Relaxed crystal structures

Ti2AuGa (P42/mmc), relaxed in r2SCAN:
{"group": "P4_2/mmc", "cell": {"a": 4.956, "c": 5.244}, "sites": [["Ti", "4j", 0.2399, 0, 0], ["Au", "2f", 0.5, 0.5, 0.25], ["Ga", "2c", 0, 0.5, 0]]}

Ti2AuGa (I4/mmm), relaxed in r2SCAN:
{"group": "I4/mmm", "cell": {"a": 4.036, "c": 7.999}, "sites": [["Ti", "4d", 0, 0.5, 0.25], ["Au", "2a", 0, 0, 0], ["Ga", "2b", 0, 0, 0.5]]}

Ti2AuGa (I4/mmm), no spin, relaxed in r2SCAN:
{"group": "I4/mmm", "cell": {"a": 4.025, "c": 7.948}, "sites": [["Ti", "4d", 0, 0.5, 0.25], ["Au", "2a", 0, 0, 0], ["Ga", "2b", 0, 0, 0.5]]}

Ti2AuGa (P4/mmm), relaxed in r2SCAN:
{"group": "P4/mmm", "cell": {"a": 4.02, "c": 4.028}, "sites": [["Ti", "2e", 0, 0.5, 0.5], ["Au", "1a", 0, 0, 0], ["Ga", "1c", 0.5, 0.5, 0]]}

Ti2AuGa (Pmmn), relaxed in r2SCAN:
{"group": "Pmmn", "origin": 2, "cell": {"a": 4.539, "b": 5.886, "c": 4.899}, "sites": [["Ti", "4e", 0.25, -0.0032, 0.3319], ["Au", "2a", 0.25, 0.25, 0.843], ["Ga", "2b", 0.25, 0.75, 0.8264]]}

Ti2AuGa (Pmmn), no spin, relaxed in r2SCAN:
{"group": "Pmmn", "origin": 2, "cell": {"a": 4.629, "b": 5.702, "c": 4.872}, "sites": [["Ti", "4e", 0.25, -0.0064, 0.3223], ["Au", "2a", 0.25, 0.25, 0.8413], ["Ga", "2b", 0.25, 0.75, 0.8155]]}

Ti2AuGa (Cmcm), relaxed in r2SCAN:
{"group": "Cmcm", "cell": {"a": 5.859, "b": 9.816, "c": 4.544}, "sites": [["Ti", "8g", 0.2485, 0.416, 0.25], ["Au", "4c", 0, 0.1695, 0.25], ["Ga", "4c", 0, 0.6646, 0.25]]}

Ti2AuGa (Cmcm), relaxed in r2SCAN:
{"group": "Cmcm", "cell": {"a": 5.742, "b": 9.822, "c": 9.241}, "sites": [["Ti", "8d", 0.25, 0.25, 0], ["Ti", "8g", 0.2456, 0.4157, 0.25], ["Au", "4a", 0, 0, 0], ["Ga", "4b", 0, 0.5, 0], ["Ga", "4c", 0, 0.1651, 0.25], ["Au", "4c", 0, 0.6655, 0.25]]}

Ti2AuGa (P4/mmm), relaxed in r2SCAN:
{"group": "P4/mmm", "cell": {"a": 2.887, "c": 7.811}, "sites": [["Ti", "2h", 0.5, 0.5, 0.2566], ["Au", "1a", 0, 0, 0], ["Ga", "1b", 0, 0, 0.5]]}

Ti2AuGa (I-4m2), relaxed in r2SCAN:
{"group": "I-4m2", "cell": {"a": 3.921, "c": 8.538}, "sites": [["Au", "2a", 0, 0, 0], ["Ti", "2b", 0, 0, 0.5], ["Ga", "2c", 0, 0.5, 0.25], ["Ti", "2d", 0, 0.5, 0.75]]}

Ti2AuGa (Pmm2), relaxed in r2SCAN:
{"group": "Pmm2", "cell": {"a": 4.518, "b": 2.991, "c": 4.868}, "sites": [["Ti", "1a", 0, 0, 0.333], ["Au", "1b", 0, 0.5, 0.8415], ["Ti", "1c", 0.5, 0, 0.6698], ["Ga", "1d", 0.5, 0.5, 0.1772]]}
